Relaxed surfaces of Y4CoAl3W4O24 (P1)

Miller indices refer to the conventional cell with roughly a = 10.7 Å, b = 5.1 Å, c = 7.2 Å, alpha = 90.0°, beta = 90.0°, gamma = 90.0°. A slab's termination, or an adsorbate's site, needn't be the most stable one. Unless it was free, the lattice is the bulk crystal's, which may come from another functional.

A (3-10) slab (12 Al, 4 Co, 96 O, 16 W and 16 Y atoms), relaxed in r2SCAN+rVV10 with the first 62 atoms held:
144
Lattice="7.1995 0 0 -0.0194 18.6736 0 0 0 27.0749" pbc="T T F"
O 4.046 10.714 11.398
O 6.757 10.66 11.366
Y 1.807 6.396 11.546
O 0.288 14.366 11.481
O 3.31 14.401 11.53
O 5.41 3.11 11.727
W 0.026 12.41 11.742
Al 3.566 12.553 11.668
Y 1.796 16.087 11.833
Al 3.568 3.564 11.913
O 5.417 8.449 11.993
O 5.397 12.891 12.031
W 0.034 3.55 12.073
W 3.641 9.089 12.093
O 1.79 18.396 12.103
O 1.82 4.162 12.152
Co -0.005 8.993 12.233
Y 5.4 15.184 12.311
W 3.641 0.182 12.392
O 1.818 9.508 12.43
Al 7.18 0.063 12.491
Y 5.386 6.242 12.582
O 3.884 16.929 12.65
O 6.902 16.884 12.611
O 0.449 1.913 12.736
O 3.165 1.945 12.772
O 5.423 0.501 12.934
O 3.315 7.239 13.052
O 0.294 7.307 13.072
O 4.043 4.463 13.545
O 3.165 12.315 13.494
O 0.434 12.36 13.507
O 6.768 4.521 13.581
O 3.891 9.523 13.993
O 6.909 9.572 14.017
O 1.812 16.318 14.128
O 4.039 14.919 14.32
O 6.75 14.865 14.288
O 0.28 18.57 14.403
Y 1.799 10.6 14.468
O 3.303 18.606 14.452
O 5.403 7.314 14.649
Al 3.559 16.758 14.59
W 0.018 16.614 14.664
Y 1.808 1.618 14.755
Al 3.561 7.768 14.835
O 5.41 12.653 14.915
O 1.803 3.927 15.025
W 0.026 7.754 14.995
W 3.634 13.293 15.015
O 5.39 17.096 14.954
O 1.812 8.367 15.074
Y 5.412 0.715 15.233
Co -0.012 13.197 15.156
W 3.633 4.386 15.314
Al 7.173 4.268 15.414
O 1.811 13.712 15.352
O 6.914 2.415 15.533
Y 5.379 10.447 15.504
O 3.896 2.46 15.572
O 0.442 6.118 15.658
O 3.157 6.149 15.694
O 4.084 14.559 7.616
O 2.91 3.929 7.757
O 1.774 8.145 8.204
O 3.908 1.06 8.277
O 7.066 1.119 8.278
O 3.85 6.611 8.418
O 6.806 6.557 8.447
O 0.166 10.189 8.51
O 3.361 10.229 8.612
O 5.499 17.617 8.588
Y 2.016 2.052 8.651
Al 3.521 8.424 8.778
O 1.828 18.378 8.815
O 5.375 4.332 8.942
W 0.089 8.268 8.861
O 5.376 8.718 8.902
Y 1.818 11.735 9.015
O 1.751 14.131 9.03
Al 3.682 18.09 9
W 3.547 4.977 9.072
W 7.149 18.118 9.156
W 3.688 14.621 9.277
Co 7.109 4.96 9.366
Y 5.356 10.934 9.384
Y 5.363 2.149 9.556
O 1.728 5.425 9.557
O 3.868 12.689 9.706
O 6.924 12.668 9.681
Al 0.065 14.529 9.685
O 3.265 16.411 9.67
O 0.422 16.379 9.755
O 5.474 14.894 9.91
O 0.276 3.206 10.108
O 3.3 3.03 10.163
O 4.079 0.186 10.645
O 0.44 8.143 10.607
O 3.154 8.137 10.578
O 6.791 0.263 10.708
O 3.884 5.334 11.04
O 6.895 5.394 11.123
O 1.821 12.083 11.224
O 5.418 4.735 15.847
O 3.274 11.399 15.913
O 0.268 11.515 16.036
O 3.137 16.518 16.351
O 0.425 16.607 16.446
O 4.036 8.658 16.455
O 6.743 8.717 16.499
O 6.899 13.769 16.912
O 3.857 13.638 16.997
O 1.882 1.92 17.139
O 6.807 0.439 17.286
O 4.027 0.455 17.371
Al 3.666 2.303 17.387
O 0.274 4.133 17.36
O 3.323 4.153 17.39
O 5.3 11.478 17.55
Y 1.743 14.703 17.506
Al 3.438 11.807 17.644
Y 1.757 5.883 17.667
W 0.082 2.173 17.756
W 3.528 17.378 17.876
O 5.351 2.709 18.034
Y 5.424 5.072 18.049
W 7.127 11.888 18.026
O 5.431 17.002 18.006
Co 0.035 17.383 18.033
O 1.793 12.505 18.141
O 1.78 8.118 18.181
W 3.694 8.546 18.209
Al 7.124 8.409 18.293
O 6.961 6.606 18.442
Y 5.536 14.766 18.366
O 1.853 17.838 18.352
O 3.769 6.637 18.543
O 0.236 10.238 18.641
O 3.228 10.273 18.598
O 0.264 15.736 18.818
O 3.456 15.753 18.845
O 5.371 8.685 18.876
O 6.523 12.943 19.339
O 0.475 2.165 19.423

A (310) slab (12 Al, 4 Co, 96 O, 16 W and 16 Y atoms), relaxed in r2SCAN+rVV10 with the first 62 atoms held:
144
Lattice="7.1995 0 0 0.0244 18.7178 0 0 0 27.0504" pbc="T T F"
O 0.466 13.149 11.408
O 3.197 13.176 11.37
O 6.933 9.438 11.532
O 3.916 9.478 11.495
Co 0.02 11.311 11.615
Y 5.439 17.49 11.556
O 1.812 2.052 11.723
Y 5.403 7.739 11.831
W 3.666 11.41 11.754
Al 7.182 1.568 11.906
O 1.842 10.947 12.028
O 1.851 15.391 11.982
W 3.643 1.62 12.051
O 5.42 5.427 12.112
W 0.057 14.785 12.072
O 5.426 1.001 12.161
Al 3.598 14.804 12.233
Y 1.824 8.656 12.338
W 0.044 4.949 12.403
O 5.429 14.345 12.422
Al 3.578 5.094 12.472
O 3.332 6.949 12.601
Y 1.835 17.622 12.569
O 4.053 3.251 12.744
O 0.311 6.907 12.657
O 6.778 3.197 12.785
O 1.829 4.661 12.949
O 6.941 16.614 13.044
O 3.923 16.562 13.072
O 4.071 11.492 13.52
O 6.781 11.54 13.481
O 3.167 0.647 13.57
O 0.452 0.692 13.553
O 0.319 14.345 13.996
O 3.342 14.286 14.012
O 5.434 7.518 14.105
O 0.459 8.94 14.323
O 3.19 8.967 14.285
O 6.926 5.229 14.448
O 3.908 5.269 14.411
Co 0.012 7.102 14.53
Y 5.431 13.28 14.472
O 1.829 16.56 14.638
Y 5.396 3.53 14.747
W 3.658 7.201 14.669
Al 7.2 16.077 14.821
O 1.835 6.738 14.943
O 1.844 11.182 14.898
O 5.413 1.218 15.027
W 0.05 10.575 14.987
W 3.66 16.128 14.967
Al 3.591 10.595 15.148
O 5.443 15.509 15.076
W 0.036 0.74 15.318
Y 1.816 4.446 15.253
O 5.422 10.136 15.337
Al 3.571 0.885 15.387
O 3.325 2.74 15.516
Y 1.828 13.412 15.485
O 0.303 2.698 15.572
O 6.795 17.705 15.7
O 4.07 17.759 15.659
O 0.513 9.319 7.641
O 6.537 1.256 7.736
O 0.316 4.103 8.283
O 3.473 4.057 8.255
O 5.414 15.706 8.251
O 3.791 13.657 8.52
O 0.294 17.296 8.473
O 3.259 17.291 8.474
Y 5.62 3.113 8.65
O 1.919 6.227 8.586
O 6.988 13.6 8.665
O 5.455 5.462 8.818
Co 7.195 15.437 8.756
O 1.824 0.83 8.931
W 3.734 15.574 8.879
Al 0.11 5.739 9.008
O 5.383 9.7 9.049
Y 5.421 12.094 9.016
O 1.827 15.109 8.977
W 7.151 0.215 9.072
W 3.572 5.722 9.145
W 0.114 9.2 9.3
Al 3.464 0.126 9.424
Y 1.795 12.907 9.446
O 5.333 18.515 9.524
Y 1.781 3.013 9.551
O 6.891 7.417 9.684
O 4.044 7.464 9.744
Al 3.687 9.309 9.69
O 0.302 11.142 9.731
O 3.353 11.164 9.663
O 1.898 8.937 9.929
O 3.882 1.963 10.09
O 6.915 2.125 10.156
O 6.778 15.732 10.531
O 4.081 15.695 10.63
O 3.194 4.894 10.692
O 0.488 4.984 10.654
O 0.305 18.55 11.042
O 5.443 11.744 11.201
O 3.314 18.447 11.156
O 1.83 0.419 15.837
O 6.902 12.457 15.886
O 3.898 12.362 16.021
O 6.813 7.319 16.338
O 4.104 7.21 16.409
O 0.473 15.205 16.443
O 3.172 15.18 16.484
O 3.33 10.066 16.902
O 5.492 3.267 17.021
O 0.292 10.242 16.976
O 3.907 1.013 17.323
O 0.469 4.741 17.259
O 6.956 1.017 17.357
Co 0.097 2.882 17.373
O 3.303 4.757 17.377
Y 5.396 9.174 17.508
O 1.732 12.406 17.517
Al 7.083 12.045 17.618
W 3.742 2.965 17.732
Y 5.381 17.981 17.668
W 7.19 6.468 17.869
Y 1.852 0.08 18.038
O 1.831 2.463 17.998
W 3.564 11.99 17.987
Al 3.73 6.44 18.052
O 5.426 11.374 18.123
O 1.875 6.73 18.203
W 0.129 15.321 18.194
O 5.417 15.759 18.186
Al 3.555 15.453 18.278
O 5.536 5.959 18.439
Y 2.03 9.066 18.393
O 3.398 17.267 18.44
O 0.211 17.252 18.502
O 3.864 13.635 18.628
O 6.865 13.596 18.565
O 3.928 8.081 18.778
O 7.086 8.13 18.779
O 1.799 15.198 18.874
O 2.943 10.944 19.306
O 4.19 2.861 19.382
